Relaxed point defects in Zr2Mo2C3 (C2/m)

Each is one defect in a periodic cell, named by the atoms that it adds and removes. Nearby atoms may have rearranged, and its site needn't be the most stable one. Unless it was free, the lattice is the bulk crystal's, which may come from another functional.

As in place of one Zr atom (AsC27Mo18Zr17), relaxed in r2SCAN:
63
Lattice="0 -9.611 0 -7.2051 4.8055 5.2328 -9.3202 0 -5.193" pbc="T T T"
C -7.108 -7.995 -3.887
C -7.108 -1.616 -3.887
Mo -8.286 -6.393 -3.44
Mo -8.286 -3.218 -3.44
Mo -8.325 0 -3.441
Mo -6.55 -8.049 -1.81
Mo -6.554 -4.806 -1.811
Mo -6.55 -1.562 -1.81
Mo -12.103 -6.354 -1.725
Mo -12.103 -3.257 -1.725
Mo -12.115 0 -1.708
C -7.858 -6.405 -1.336
C -13.404 -4.806 -1.326
C -7.858 -3.206 -1.336
C -13.39 -1.622 -1.276
C -7.865 0 -1.312
C -13.39 1.622 -1.276
Zr -3.978 -6.412 -0.815
Zr -9.483 -4.806 -0.848
Zr -14.997 -3.22 -0.781
Zr -3.978 -3.199 -0.815
Zr -9.453 -1.586 -0.811
Zr -15.011 0 -0.774
Zr -3.947 0 -0.752
Zr -9.453 1.586 -0.811
Zr -14.997 3.22 -0.781
C -10.96 -6.428 -0.08
C -10.96 -3.183 -0.08
C -5.514 -4.806 -0.031
C -5.5 -1.6 0.012
C -11.044 0 0.042
C -5.5 1.6 0.012
Zr -1.546 -8.004 0.807
Zr -7.046 -6.409 0.783
Zr -1.558 -4.806 0.799
Zr -7.046 -3.202 0.783
Zr -12.548 -1.693 0.828
Zr -1.546 -1.607 0.807
Zr -7.027 0 0.822
Zr -12.548 1.693 0.828
C -3.165 -6.399 1.316
C -8.639 -4.806 1.291
C -3.165 -3.212 1.316
C -8.65 -1.583 1.307
C -14.168 0 1.33
C -8.65 1.583 1.307
C -3.136 0 1.376
Mo -4.476 -4.806 1.74
Mo -9.95 -3.242 1.762
Mo -4.447 -1.611 1.804
Mo -9.961 0 1.791
Mo -4.447 1.611 1.804
Mo -9.95 3.242 1.762
As -12.096 -4.806 1.971
Mo -8.244 -4.806 3.432
Mo -8.287 -1.603 3.425
Mo -8.287 1.603 3.425
C -9.555 -3.213 3.913
C -9.574 0 3.907
C -9.555 3.213 3.913
C -7.231 -4.806 5.212
C -7.226 -1.599 5.211
C -7.226 1.599 5.211

As in place of one Mo atom (AsC27Mo17Zr18), relaxed in r2SCAN:
63
Lattice="0 -9.611 0 -7.2051 4.8055 5.2328 -9.3202 0 -5.193" pbc="T T T"
Mo -8.171 -6.423 -3.438
Mo -8.171 -3.188 -3.438
As -9.553 0 -2.844
Mo -6.525 -8.057 -1.777
Mo -6.552 -4.806 -1.756
Mo -6.525 -1.554 -1.777
Mo -12.008 0 -1.769
Mo -12.086 -6.392 -1.745
Mo -12.086 -3.219 -1.745
C -7.849 -6.417 -1.322
C -13.377 -4.806 -1.262
C -2.34 -4.806 -1.298
C -7.849 -3.194 -1.322
C -13.343 -1.602 -1.291
C -7.763 0 -1.267
C -13.343 1.602 -1.291
Zr -3.965 -6.404 -0.805
Zr -9.472 -4.806 -0.799
Zr -14.991 -3.219 -0.752
Zr -3.965 -3.207 -0.805
Zr -14.976 0 -0.808
Zr -3.981 0 -0.821
Zr -14.991 3.219 -0.752
Zr -9.448 -1.63 -0.745
Zr -9.448 1.63 -0.745
C -11.017 -6.394 0.018
C -5.491 -4.806 0.01
C -11.017 -3.217 0.018
C -16.496 -1.609 0.049
C -5.495 -1.595 0.016
C -16.496 1.609 0.049
C -5.495 1.595 0.016
C -11.002 0 0.072
Zr -1.531 -7.996 0.744
Zr -1.531 -1.615 0.744
Zr -7.027 -6.401 0.814
Zr -1.518 -4.806 0.803
Zr -7.027 -3.21 0.814
Zr -12.49 -1.581 0.81
Zr -12.49 1.581 0.81
Zr -12.604 -4.806 0.897
Zr -7.006 0 0.876
C -3.123 -6.396 1.314
C -8.66 -4.806 1.291
C -3.123 -3.215 1.314
C -8.619 -1.608 1.345
C -14.129 0 1.339
C -3.186 0 1.279
C -8.619 1.608 1.345
C -14.117 -3.092 1.367
C -14.117 3.092 1.367
Mo -4.43 -4.806 1.787
Mo -9.953 -3.195 1.786
Mo -4.416 -1.601 1.797
Mo -9.918 0 1.813
Mo -4.416 1.601 1.797
Mo -9.953 3.195 1.786
Mo -8.31 -4.806 3.4
Mo -8.25 -1.592 3.432
Mo -8.25 1.592 3.432
C -9.575 -3.2 3.888
C -9.575 3.2 3.888
C -7.172 -4.806 5.018

As in place of one C atom (AsC26Mo18Zr18), relaxed in r2SCAN:
63
Lattice="0 -9.611 0 -7.2051 4.8055 5.2328 -9.3202 0 -5.193" pbc="T T T"
As -9.316 -9.609 -5.191
Mo -8.238 -6.405 -3.422
Mo -8.237 -3.201 -3.422
Mo -8.054 0.001 -3.24
Mo -6.546 -7.976 -1.751
Mo -12.035 -6.403 -1.761
Mo -6.56 -4.803 -1.78
Mo -12.035 -3.203 -1.761
Mo -6.546 -1.63 -1.751
Mo -12.042 0.002 -1.755
C -2.418 -7.975 -1.302
C -7.858 -6.401 -1.293
C -13.346 -4.804 -1.288
C -2.366 -4.803 -1.3
C -7.858 -3.206 -1.293
C -13.321 -1.566 -1.279
C -2.418 -1.631 -1.302
C -13.321 1.571 -1.279
C -7.821 0.002 -1.195
Zr -4.003 -6.394 -0.812
Zr -9.478 -4.803 -0.823
Zr -4.003 -3.213 -0.811
Zr -14.861 -3.111 -0.83
Zr -9.461 -1.595 -0.783
Zr -14.978 0.002 -0.784
Zr -4 0.002 -0.772
Zr -9.46 1.6 -0.783
Zr -14.862 3.115 -0.83
C -11.002 -6.416 0.003
C -5.529 -4.803 0.025
C -11.003 -3.19 0.004
C -16.521 -1.609 0.041
C -5.515 -1.61 0.039
C -10.988 0.002 0.018
C -16.521 1.613 0.041
C -5.515 1.615 0.039
Zr -7.056 -6.401 0.827
Zr -12.519 -4.803 0.814
Zr -1.539 -4.803 0.825
Zr -7.056 -3.206 0.826
Zr -1.655 -7.916 0.872
Zr -1.655 -1.691 0.873
Zr -12.516 -1.588 0.853
Zr -7.039 0.002 0.869
Zr -12.515 1.592 0.853
C -8.696 -4.803 1.24
C -3.195 -6.373 1.321
C -14.101 -3.169 1.343
C -3.195 -3.234 1.321
C -8.659 -1.595 1.337
C -14.15 0.002 1.341
C -3.172 0.002 1.33
C -8.659 1.6 1.338
C -14.101 3.174 1.343
Mo -4.471 -4.803 1.796
Mo -9.973 -3.168 1.793
Mo -4.482 -1.597 1.804
Mo -9.959 0.003 1.822
Mo -4.482 1.602 1.804
Mo -9.973 3.173 1.793
Mo -8.467 -4.804 3.285
Mo -8.279 -1.599 3.466
Mo -8.279 1.604 3.466
